Relaxed crystal structures

Y2Se (Cmcm), relaxed in r2SCAN+rVV10:
{"group": "Cmcm", "cell": {"a": 3.864, "b": 14.848, "c": 5.774}, "sites": [["Y", "4c", 0, 0.0543, 0.25], ["Y", "4c", 0, 0.3394, 0.25], ["Se", "4c", 0, 0.6957, 0.25]]}

Nb2Se (C2/m), relaxed in r2SCAN+rVV10:
{"group": "C2/m", "cell": {"a": 13.985, "b": 3.422, "c": 9.316, "beta": 92.49}, "sites": [["Nb", "4i", 0.0847, 0, 0.3969], ["Nb", "4i", 0.217, 0, 0.1221], ["Nb", "4i", 0.2565, 0, 0.6231], ["Nb", "4i", 0.4142, 0, 0.3543], ["Se", "4i", 0.1395, 0, 0.8598], ["Se", "4i", 0.4244, 0, 0.8167]]}

Nb2Se (C2/m), relaxed in PBEsol:
{"group": "C2/m", "cell": {"a": 13.873, "b": 3.395, "c": 9.262, "beta": 92.38}, "sites": [["Nb", "4i", 0.0843, 0, 0.3971], ["Nb", "4i", 0.2159, 0, 0.1238], ["Nb", "4i", 0.2566, 0, 0.6226], ["Nb", "4i", 0.4136, 0, 0.353], ["Se", "4i", 0.1398, 0, 0.8612], ["Se", "4i", 0.4257, 0, 0.8168]]}

Zr2Se (Pnnm), relaxed in r2SCAN+rVV10:
{"group": "Pnnm", "cell": {"a": 12.654, "b": 15.805, "c": 3.614}, "sites": [["Zr", "4g", 0.032, 0.1105, 0], ["Zr", "4g", 0.0844, 0.5805, 0], ["Zr", "4g", 0.3005, 0.7039, 0], ["Zr", "4g", 0.3508, 0.4767, 0], ["Zr", "4g", 0.378, 0.9237, 0], ["Zr", "4g", 0.4209, 0.2468, 0], ["Se", "4g", 0.0779, 0.2931, 0], ["Se", "4g", 0.1835, 0.8491, 0], ["Se", "4g", 0.2535, 0.0804, 0]]}

Ti2Se (Pnnm), relaxed in r2SCAN+rVV10:
{"group": "Pnnm", "cell": {"a": 11.687, "b": 14.451, "c": 3.428}, "sites": [["Ti", "4g", 0.0291, 0.1087, 0], ["Ti", "4g", 0.0865, 0.5765, 0], ["Ti", "4g", 0.3126, 0.7055, 0], ["Ti", "4g", 0.3552, 0.4795, 0], ["Ti", "4g", 0.3859, 0.9257, 0], ["Ti", "4g", 0.4071, 0.2382, 0], ["Se", "4g", 0.0666, 0.294, 0], ["Se", "4g", 0.1878, 0.8501, 0], ["Se", "4g", 0.2545, 0.0862, 0]]}

Hf2Se (P4/nmm), relaxed in r2SCAN+rVV10:
{"group": "P4/nmm", "origin": 2, "cell": {"a": 3.715, "c": 8.916}, "sites": [["Hf", "2c", 0.25, 0.25, 0.0673], ["Hf", "2c", 0.25, 0.25, 0.7231], ["Se", "2c", 0.25, 0.25, 0.379]]}

Ti2Se (P4/nmm), no spin, relaxed in r2SCAN+rVV10:
{"group": "P4/nmm", "origin": 2, "cell": {"a": 3.445, "c": 9.131}, "sites": [["Ti", "2c", 0.25, 0.25, 0.0604], ["Ti", "2c", 0.25, 0.25, 0.752], ["Se", "2c", 0.25, 0.25, 0.3538]]}
